Relaxed structures from a DFT study of these cases:
- solid Ga(PEt3)Cl3; molecular crystal, 4 formula units per primitive cell
- gaseous Ga(PEt3)Cl3; 4 formula units per primitive cell

They can include metastable forms, forms that only their symmetry keeps from distorting, and reference structures, such as a clean host or a free molecule. Many lattices were held, and may come from another functional.

The crystal (GaC6PH15Cl3), relaxed in rev-vdW-DF2 with the lattice free:
{"group": "P2_1/c", "cell": {"a": 7.228, "b": 12.714, "c": 14.936, "beta": 117.28}, "sites": [["C", "4e", 0.0772, 0.0454, 0.3906], ["C", "4e", 0.14, 0.5106, 0.1877], ["C", "4e", 0.3669, 0.6493, 0.1103], ["C", "4e", 0.416, 0.0372, 0.0847], ["C", "4e", 0.4171, 0.0641, 0.1847], ["C", "4e", 0.4921, 0.2453, 0.3714], ["Cl", "4e", 0.0247, 0.6415, 0.6489], ["Cl", "4e", 0.0647, 0.7121, 0.3669], ["Cl", "4e", 0.4917, 0.1486, 0.6162], ["Ga", "4e", 0.2276, 0.7373, 0.7805], ["H", "4e", 0.0804, 0.0682, 0.4625], ["H", "4e", 0.1335, 0.1131, 0.364], ["H", "4e", 0.1373, 0.0131, 0.7581], ["H", "4e", 0.1888, 0.5194, 0.906], ["H", "4e", 0.1968, 0.0578, 0.6616], ["H", "4e", 0.2113, 0.6648, 0.0475], ["H", "4e", 0.2663, 0.0007, 0.0333], ["H", "4e", 0.2989, 0.1243, 0.1739], ["H", "4e", 0.3379, 0.2347, 0.3064], ["H", "4e", 0.3809, 0.5052, 0.7185], ["H", "4e", 0.4304, 0.5789, 0.0906], ["H", "4e", 0.4352, 0.1084, 0.0478], ["H", "4e", 0.4358, 0.6838, 0.6413], ["H", "4e", 0.4595, 0.0184, 0.9053], ["H", "4e", 0.4688, 0.241, 0.9383], ["P", "4e", 0.3342, 0.6145, 0.2207]]}

A free molecule (6 C, 3 Cl, 1 Ga, 15 H and 1 P atoms), relaxed in rev-vdW-DF2:
26
pbc="F F F"
H -1.525 2.861 1.956
H -2.165 2.133 0.469
H -0.564 2.912 0.461
H 2.396 -2.267 1.859
H 1.779 -0.696 2.41
H 2.744 -0.799 0.918
H -2.16 -1.602 -2.665
H -0.559 -0.846 -2.825
H -0.755 -2.329 -1.861
H 0.308 1.163 2.067
H -1.272 0.342 2.064
H -0.067 -2.076 1.296
H 0.936 -2.194 -0.17
H -2.026 0.42 -1.199
H -2.208 -1.038 -0.195
Cl 2.719 -0.371 -2.295
Cl 0.244 2.293 -2.735
Cl 2.616 2.44 0.052
C -1.25 2.292 1.057
C 1.977 -1.309 1.519
C -1.227 -1.374 -2.13
C -0.591 0.968 1.46
C 0.706 -1.559 0.7
C -1.532 -0.517 -0.896
P -0.033 -0.026 0.029
Ga 1.508 1.179 -1.345

A free molecule (6 C, 3 Cl, 1 Ga, 15 H and 1 P atoms), relaxed in rev-vdW-DF2:
26
pbc="F F F"
H -0.817 2.844 0.492
H -1.715 2.701 2.02
H -2.339 1.922 0.552
H 1.818 -0.623 2.404
H 2.796 -0.58 0.917
H 2.576 -2.109 1.797
H -2.064 -1.718 -2.665
H -0.503 -0.881 -2.822
H -0.625 -2.373 -1.858
H 0.262 1.175 2.063
H -1.235 0.211 2.094
H 0.104 -2.108 1.226
H 1.123 -2.095 -0.235
H -2.045 0.303 -1.198
H -2.137 -1.163 -0.191
Cl 0.047 2.354 -2.706
Cl 2.432 2.637 0.06
Cl 2.722 -0.121 -2.334
C -1.421 2.162 1.107
C 2.075 -1.18 1.491
C -1.145 -1.443 -2.128
C -0.632 0.902 1.479
C 0.835 -1.509 0.653
C -1.496 -0.603 -0.895
P -0.024 -0.022 0.023
Ga 1.407 1.317 -1.347
